Relaxed surfaces of Pd6PGe2 (P3)

Miller indices refer to the conventional cell with roughly a = 6.6 Å, c = 7.1 Å. A slab's termination, or an adsorbate's site, needn't be the most stable one. Unless it was free, the lattice is the bulk crystal's, which may come from another functional.

A (11-22) slab (12 Ge, 6 P and 36 Pd atoms), relaxed in RPBE with the first 18 atoms held:
54
Lattice="9.8139 0 0 0 11.58 0 0 0 20.4282" pbc="T T F"
P 1.305 0 9.609
Pd 8.794 5.701 9.64
Ge 6.235 5.79 9.587
Pd 3.773 11.576 9.687
Pd 1.81 5.823 10.139
Pd 9.198 10.081 10.074
Pd 6.697 11.577 10.094
Pd 9.303 1.588 10.187
Pd 4.272 4.287 10.223
Pd 4.276 7.297 10.228
Pd 2.181 9.303 10.538
Pd 2.22 2.245 10.579
Pd 7.137 3.49 10.566
Pd 7.133 8.092 10.563
Ge 4.915 1.93 10.816
P 9.796 3.86 10.84
Ge 0.004 7.72 10.82
Ge 4.888 9.65 10.841
Ge 4.142 0.022 7.149
Pd 1.652 5.769 7.194
Pd 6.596 11.55 7.23
P 9.121 5.85 7.293
Pd 7.204 4.403 7.618
Pd 4.543 5.795 7.738
Pd 7.293 7.417 7.742
Pd 9.404 0.004 7.808
Pd 2.123 1.457 7.783
Pd 2.161 10.121 7.786
Ge 7.806 2.008 8.077
Ge 2.935 3.819 8.071
Ge 2.917 7.747 8.083
P 7.693 9.73 8.224
Pd 5.113 2.251 8.263
Pd 0.228 3.617 8.332
Pd 0.27 7.951 8.289
Pd 5.125 9.362 8.31
Pd 1.297 0.03 12.095
Ge 8.49 0.071 12.241
P 3.579 5.835 12.151
Pd 6.107 5.925 12.193
Pd 1.771 4.231 12.463
Pd 8.978 5.541 12.536
Pd 1.689 7.233 12.62
Pd 6.66 9.978 12.638
Pd 6.426 1.436 12.679
Pd 9.229 2.535 12.795
Pd 4.026 11.224 12.775
Pd 4.293 8.24 12.88
Pd 9.569 9.361 12.899
Pd 4.543 3.677 12.979
P 2.276 9.544 13.003
Ge 2.775 1.908 13.053
Ge 7.667 7.714 13.065
Ge 7.126 3.82 13.217

A (11-22) slab (12 Ge, 6 P and 36 Pd atoms), relaxed in RPBE with the first 28 atoms held:
54
Lattice="9.8139 0 0 0 11.58 0 0 0 20.4282" pbc="T T F"
Ge 4.142 0.022 5.899
Pd 1.652 5.769 5.944
P 9.121 5.85 6.043
Pd 6.596 11.55 5.98
Pd 7.204 4.403 6.368
Pd 2.123 1.457 6.533
Pd 4.543 5.795 6.488
Pd 7.293 7.417 6.492
Pd 2.161 10.121 6.536
Pd 9.404 0.004 6.558
Ge 7.806 2.008 6.827
Ge 2.935 3.819 6.821
Ge 2.917 7.747 6.833
Pd 5.113 2.251 7.013
Pd 0.27 7.951 7.039
P 7.693 9.73 6.974
Pd 0.228 3.617 7.082
Pd 5.125 9.362 7.06
Ge 6.235 5.79 8.337
P 1.305 0 8.359
Pd 8.794 5.701 8.39
Pd 3.773 11.576 8.437
Pd 9.198 10.081 8.824
Pd 6.697 11.577 8.844
Pd 9.303 1.588 8.937
Pd 1.81 5.823 8.889
Pd 4.272 4.287 8.973
Pd 4.276 7.297 8.978
Pd 7.061 3.416 9.128
Pd 2.205 2.344 9.192
Pd 7.168 8.091 9.218
Pd 2.16 9.299 9.26
Ge 4.958 1.899 9.617
P 0.274 3.899 9.574
Ge 0.039 7.684 9.631
Ge 5.075 9.696 9.599
Pd 1.461 0.077 10.815
Pd 6.274 5.938 10.918
Ge 8.687 0.1 11.04
P 3.803 5.878 10.983
Pd 2.014 4.301 11.237
Pd 9.177 5.578 11.257
Pd 1.904 7.275 11.338
Pd 6.655 1.476 11.372
Pd 6.867 10.004 11.362
Pd 9.473 2.594 11.507
Pd 4.206 11.298 11.463
Pd 4.498 8.288 11.625
Pd 9.755 9.382 11.642
Pd 4.747 3.668 11.716
P 2.467 9.589 11.686
Ge 2.868 1.974 11.768
Ge 7.337 3.84 11.841
Ge 7.807 7.742 11.79

A (11-22) slab with C added as an adsorbate (1 C, 12 Ge, 6 P and 36 Pd atoms), relaxed in RPBE with the first 26 atoms held:
55
Lattice="9.8139 0 0 0 11.58 0 0 0 20.4282" pbc="T T F"
Ge 7.126 3.82 5.961
Ge 2.775 1.908 6.125
Ge 7.667 7.714 6.113
Pd 4.543 3.677 6.199
P 2.276 9.544 6.175
Pd 4.293 8.24 6.299
Pd 9.569 9.361 6.279
Pd 9.229 2.535 6.383
Pd 4.026 11.224 6.404
Pd 6.426 1.436 6.5
Pd 6.66 9.978 6.54
Pd 8.978 5.541 6.642
Pd 1.689 7.233 6.558
Pd 1.771 4.231 6.716
Ge 8.49 0.071 6.937
P 3.579 5.835 7.027
Pd 6.107 5.925 6.985
Pd 1.297 0.03 7.083
P 9.796 3.86 8.338
Ge 4.888 9.65 8.337
Ge 4.915 1.93 8.362
Ge 0.004 7.72 8.358
Pd 2.22 2.245 8.599
Pd 7.137 3.49 8.612
Pd 7.133 8.092 8.615
Pd 2.181 9.303 8.64
Pd 4.22 4.312 8.924
Pd 4.19 7.272 8.949
Pd 9.266 1.519 8.99
Pd 6.655 0.114 9.054
Pd 1.723 5.778 9.099
Pd 9.178 10.101 9.062
Pd 8.708 5.756 9.435
Pd 3.731 11.578 9.41
P 1.315 0.113 9.649
Ge 6.177 5.811 9.621
Pd 0.074 3.631 10.814
Ge 7.599 1.982 10.92
Pd 4.94 2.271 10.905
Pd 4.959 9.365 10.934
Pd 0 8.033 10.955
Ge 2.817 3.89 11.065
Ge 2.789 7.765 11.102
C 8.694 9.784 11.065
Pd 9.323 0.1 11.416
Pd 2.026 1.548 11.436
Pd 4.399 5.815 11.439
Pd 2.026 10.141 11.384
Pd 7.044 4.32 11.512
Pd 7.077 7.187 11.589
P 8.972 5.717 11.849
P 7.224 9.466 11.926
Pd 6.409 0.046 11.967
Ge 3.962 0.073 12.022
Pd 1.485 5.816 11.961

A (11-22) slab with C added as an adsorbate (1 C, 12 Ge, 6 P and 36 Pd atoms), relaxed in RPBE with the first 26 atoms held:
55
Lattice="9.8139 0 0 0 11.58 0 0 0 20.4282" pbc="T T F"
Ge 7.126 3.82 5.961
Ge 2.775 1.908 6.125
Ge 7.667 7.714 6.113
Pd 4.543 3.677 6.199
P 2.276 9.544 6.175
Pd 4.293 8.24 6.299
Pd 9.569 9.361 6.279
Pd 9.229 2.535 6.383
Pd 4.026 11.224 6.404
Pd 6.426 1.436 6.5
Pd 6.66 9.978 6.54
Pd 8.978 5.541 6.642
Pd 1.689 7.233 6.558
Pd 1.771 4.231 6.716
Ge 8.49 0.071 6.937
P 3.579 5.835 7.027
Pd 6.107 5.925 6.985
Pd 1.297 0.03 7.083
P 9.796 3.86 8.338
Ge 4.888 9.65 8.337
Ge 4.915 1.93 8.362
Ge 0.004 7.72 8.358
Pd 2.22 2.245 8.599
Pd 7.137 3.49 8.612
Pd 7.133 8.092 8.615
Pd 2.181 9.303 8.64
Pd 4.175 7.26 8.931
Pd 6.658 0.092 8.996
Pd 9.253 1.511 8.982
Pd 4.23 4.308 8.95
Pd 1.709 5.78 9.123
Pd 9.237 10.126 9.153
Pd 8.697 5.743 9.432
Pd 3.728 11.565 9.409
Ge 6.18 5.844 9.632
P 1.289 0.122 9.669
Pd 0.075 3.609 10.812
Ge 7.546 1.987 10.91
Pd 4.978 2.222 10.922
Pd 0.125 7.896 10.928
Pd 4.912 9.269 11.002
Ge 2.898 3.88 11.12
Ge 2.76 7.716 11.098
Pd 2.092 1.553 11.431
Pd 2.026 10.131 11.377
Pd 9.351 0.317 11.522
Pd 7.047 4.361 11.517
Pd 4.437 5.852 11.458
Pd 7.155 7.297 11.55
P 8.588 9.735 11.509
C 6.9 9.372 11.568
P 9.001 5.685 11.85
Pd 6.451 11.428 11.82
Ge 4.004 0.036 12.012
Pd 1.526 5.73 12.03

A (11-22) slab with C added as an adsorbate (1 C, 12 Ge, 6 P and 36 Pd atoms), relaxed in RPBE with the first 26 atoms held:
55
Lattice="9.8139 0 0 0 11.58 0 0 0 20.4282" pbc="T T F"
Ge 7.126 3.82 5.961
Ge 2.775 1.908 6.125
Ge 7.667 7.714 6.113
Pd 4.543 3.677 6.199
P 2.276 9.544 6.175
Pd 4.293 8.24 6.299
Pd 9.569 9.361 6.279
Pd 9.229 2.535 6.383
Pd 4.026 11.224 6.404
Pd 6.426 1.436 6.5
Pd 6.66 9.978 6.54
Pd 8.978 5.541 6.642
Pd 1.689 7.233 6.558
Pd 1.771 4.231 6.716
Ge 8.49 0.071 6.937
P 3.579 5.835 7.027
Pd 6.107 5.925 6.985
Pd 1.297 0.03 7.083
P 9.796 3.86 8.338
Ge 4.888 9.65 8.337
Ge 4.915 1.93 8.362
Ge 0.004 7.72 8.358
Pd 2.22 2.245 8.599
Pd 7.137 3.49 8.612
Pd 7.133 8.092 8.615
Pd 2.181 9.303 8.64
Pd 4.241 4.301 8.948
Pd 4.198 7.256 8.929
Pd 6.65 0.077 8.994
Pd 9.248 1.514 8.979
Pd 1.74 5.771 9.125
Pd 9.177 10.1 9.186
Pd 8.741 5.74 9.448
Pd 3.721 11.565 9.424
P 1.324 0.16 9.621
Ge 6.198 5.837 9.624
Ge 7.588 2.055 10.928
Pd 4.993 2.207 10.932
Pd 0.055 3.573 10.857
Pd 4.809 9.315 10.942
Pd 0.184 7.905 10.957
Ge 2.93 3.863 11.132
Ge 2.799 7.714 11.082
P 7.696 9.597 11.207
Pd 1.852 10.119 11.428
Pd 9.41 0.359 11.528
Pd 2.136 1.531 11.451
Pd 7.044 4.402 11.545
Pd 4.465 5.852 11.463
Pd 7.193 7.337 11.491
C 9.432 9.879 11.5
Pd 6.529 11.494 11.803
P 9.02 5.695 11.86
Pd 1.552 5.712 12.021
Ge 4.028 11.552 12.012

A (11-22) slab with CH3 added as an adsorbate (1 C, 12 Ge, 3 H, 6 P and 36 Pd atoms), relaxed in RPBE with the first 26 atoms held:
58
Lattice="9.8139 0 0 0 11.58 0 0 0 20.4282" pbc="T T F"
Ge 7.126 3.82 5.961
Ge 2.775 1.908 6.125
Ge 7.667 7.714 6.113
Pd 4.543 3.677 6.199
P 2.276 9.544 6.175
Pd 4.293 8.24 6.299
Pd 9.569 9.361 6.279
Pd 9.229 2.535 6.383
Pd 4.026 11.224 6.404
Pd 6.426 1.436 6.5
Pd 6.66 9.978 6.54
Pd 8.978 5.541 6.642
Pd 1.689 7.233 6.558
Pd 1.771 4.231 6.716
Ge 8.49 0.071 6.937
P 3.579 5.835 7.027
Pd 6.107 5.925 6.985
Pd 1.297 0.03 7.083
P 9.796 3.86 8.338
Ge 4.888 9.65 8.337
Ge 4.915 1.93 8.362
Ge 0.004 7.72 8.358
Pd 2.22 2.245 8.599
Pd 7.137 3.49 8.612
Pd 7.133 8.092 8.615
Pd 2.181 9.303 8.64
Pd 4.184 7.232 8.905
Pd 9.219 10.136 8.946
Pd 6.651 0.105 9.011
Pd 9.27 1.507 9.036
Pd 4.228 4.291 8.959
Pd 1.721 5.804 9.109
Pd 8.698 5.784 9.43
Pd 3.702 11.566 9.39
Ge 6.179 5.828 9.654
P 1.241 11.571 9.684
Pd 0.165 3.673 10.747
Pd 5.007 2.151 10.917
Pd 4.824 9.206 10.878
Ge 7.609 1.824 10.97
Ge 2.724 7.728 11.027
Pd 9.767 8.067 11.028
Ge 2.838 3.84 11.094
Pd 2.041 1.465 11.41
Pd 4.409 5.833 11.448
Pd 2.008 10.109 11.417
Pd 9.262 11.411 11.392
Pd 7.118 4.295 11.484
Pd 7.087 7.366 11.552
P 8.956 5.8 11.819
Pd 6.498 11.276 11.819
Pd 1.488 5.804 11.982
Ge 4.043 11.519 11.968
P 8.053 9.506 12.189
C 8.321 9.331 14.047
H 9.062 8.547 14.248
H 7.368 9.058 14.521
H 8.672 10.283 14.467

A (11-22) slab with CH3 added as an adsorbate (1 C, 12 Ge, 3 H, 6 P and 36 Pd atoms), relaxed in RPBE with the first 26 atoms held:
58
Lattice="9.8139 0 0 0 11.58 0 0 0 20.4282" pbc="T T F"
Ge 7.126 3.82 5.961
Ge 2.775 1.908 6.125
Ge 7.667 7.714 6.113
Pd 4.543 3.677 6.199
P 2.276 9.544 6.175
Pd 4.293 8.24 6.299
Pd 9.569 9.361 6.279
Pd 9.229 2.535 6.383
Pd 4.026 11.224 6.404
Pd 6.426 1.436 6.5
Pd 6.66 9.978 6.54
Pd 8.978 5.541 6.642
Pd 1.689 7.233 6.558
Pd 1.771 4.231 6.716
Ge 8.49 0.071 6.937
P 3.579 5.835 7.027
Pd 6.107 5.925 6.985
Pd 1.297 0.03 7.083
P 9.796 3.86 8.338
Ge 4.888 9.65 8.337
Ge 4.915 1.93 8.362
Ge 0.004 7.72 8.358
Pd 2.22 2.245 8.599
Pd 7.137 3.49 8.612
Pd 7.133 8.092 8.615
Pd 2.181 9.303 8.64
Pd 4.246 4.304 8.935
Pd 6.675 0.006 9.038
Pd 9.277 1.495 9.038
Pd 4.21 7.255 8.951
Pd 1.752 5.764 9.109
Pd 9.172 10.12 9.076
Pd 3.722 0.008 9.381
Pd 8.723 5.764 9.42
Ge 6.207 5.808 9.658
P 1.263 11.568 9.699
Pd 0.178 3.67 10.77
Pd 5.063 9.357 10.847
Pd 5.053 2.251 10.911
Pd 0.233 7.948 10.874
P 7.623 9.696 10.869
Ge 7.744 1.986 11.018
Ge 2.881 3.833 11.073
Ge 2.889 7.729 11.114
Pd 2.066 1.47 11.404
Pd 2.149 10.108 11.406
Pd 7.188 4.389 11.55
Pd 4.499 5.772 11.477
Pd 7.244 7.415 11.454
Pd 9.321 11.466 11.545
P 9.08 5.851 11.814
Pd 6.558 11.529 11.915
Ge 4.11 0.037 11.963
Pd 1.606 5.771 12.02
C 9.326 11.507 13.665
H 0.054 0.832 13.963
H 0.052 10.599 13.961
H 8.322 11.507 14.106

A (11-22) slab with CH3 added as an adsorbate (1 C, 12 Ge, 3 H, 6 P and 36 Pd atoms), relaxed in RPBE with the first 28 atoms held:
58
Lattice="9.8139 0 0 0 11.58 0 0 0 20.4282" pbc="T T F"
Ge 4.142 0.022 5.899
Pd 1.652 5.769 5.944
P 9.121 5.85 6.043
Pd 6.596 11.55 5.98
Pd 7.204 4.403 6.368
Pd 2.123 1.457 6.533
Pd 4.543 5.795 6.488
Pd 7.293 7.417 6.492
Pd 2.161 10.121 6.536
Pd 9.404 0.004 6.558
Ge 7.806 2.008 6.827
Ge 2.935 3.819 6.821
Ge 2.917 7.747 6.833
Pd 5.113 2.251 7.013
Pd 0.27 7.951 7.039
P 7.693 9.73 6.974
Pd 0.228 3.617 7.082
Pd 5.125 9.362 7.06
Ge 6.235 5.79 8.337
P 1.305 0 8.359
Pd 8.794 5.701 8.39
Pd 3.773 11.576 8.437
Pd 9.198 10.081 8.824
Pd 6.697 11.577 8.844
Pd 9.303 1.588 8.937
Pd 1.81 5.823 8.889
Pd 4.272 4.287 8.973
Pd 4.276 7.297 8.978
Pd 7.053 3.345 9.048
Pd 2.192 2.364 9.187
Pd 7.158 8.079 9.221
Pd 2.159 9.302 9.254
Ge 4.956 1.896 9.638
P 0.255 3.913 9.582
Ge 0.031 7.688 9.637
Ge 5.081 9.699 9.594
Pd 1.457 0.085 10.807
Pd 6.29 5.899 10.941
P 3.812 5.877 10.981
Ge 8.679 0.132 11.054
Pd 2 4.321 11.247
Pd 9.152 5.553 11.246
Pd 1.907 7.282 11.335
Pd 6.694 1.575 11.379
Pd 6.879 10.011 11.355
Pd 4.216 11.322 11.437
Pd 9.427 2.651 11.498
Pd 4.496 8.302 11.617
Pd 9.754 9.396 11.64
Pd 4.727 3.656 11.693
P 2.468 9.6 11.672
Ge 2.832 1.991 11.767
Ge 7.809 7.73 11.775
Ge 7.314 3.91 12.276
C 7.361 4.088 14.289
H 6.374 4.414 14.645
H 8.122 4.831 14.564
H 7.612 3.114 14.731

A (11-22) slab (12 Ge, 6 P and 36 Pd atoms), relaxed in RPBE with the first 26 atoms held:
54
Lattice="9.8139 0 0 0 11.58 0 0 0 20.4282" pbc="T T F"
Ge 7.126 3.82 5.961
Ge 2.775 1.908 6.125
Ge 7.667 7.714 6.113
Pd 4.543 3.677 6.199
P 2.276 9.544 6.175
Pd 4.293 8.24 6.299
Pd 9.569 9.361 6.279
Pd 9.229 2.535 6.383
Pd 4.026 11.224 6.404
Pd 6.426 1.436 6.5
Pd 6.66 9.978 6.54
Pd 8.978 5.541 6.642
Pd 1.689 7.233 6.558
Pd 1.771 4.231 6.716
Ge 8.49 0.071 6.937
P 3.579 5.835 7.027
Pd 6.107 5.925 6.985
Pd 1.297 0.03 7.083
P 9.796 3.86 8.338
Ge 4.888 9.65 8.337
Ge 4.915 1.93 8.362
Ge 0.004 7.72 8.358
Pd 2.22 2.245 8.599
Pd 7.137 3.49 8.612
Pd 7.133 8.092 8.615
Pd 2.181 9.303 8.64
Pd 4.242 4.298 8.95
Pd 4.191 7.243 8.929
Pd 6.652 0.057 8.988
Pd 9.262 1.525 9.021
Pd 9.144 10.097 9.035
Pd 1.735 5.758 9.102
Pd 3.726 0.001 9.384
Pd 8.723 5.764 9.426
P 1.284 0.036 9.69
Ge 6.202 5.821 9.653
Pd 0.169 3.657 10.783
Pd 4.994 9.288 10.846
Pd 5.08 2.213 10.907
Pd 0.121 8.015 10.935
P 7.861 9.619 11.016
Ge 7.744 1.952 11.068
Ge 2.897 3.85 11.098
Ge 2.853 7.747 11.085
Pd 2.128 1.485 11.428
Pd 2.125 10.121 11.409
Pd 9.399 11.529 11.406
Pd 7.165 4.365 11.537
Pd 4.486 5.816 11.471
Pd 7.206 7.379 11.482
P 9.051 5.821 11.819
Pd 6.599 11.427 11.826
Pd 1.575 5.798 11.984
Ge 4.138 11.562 11.956
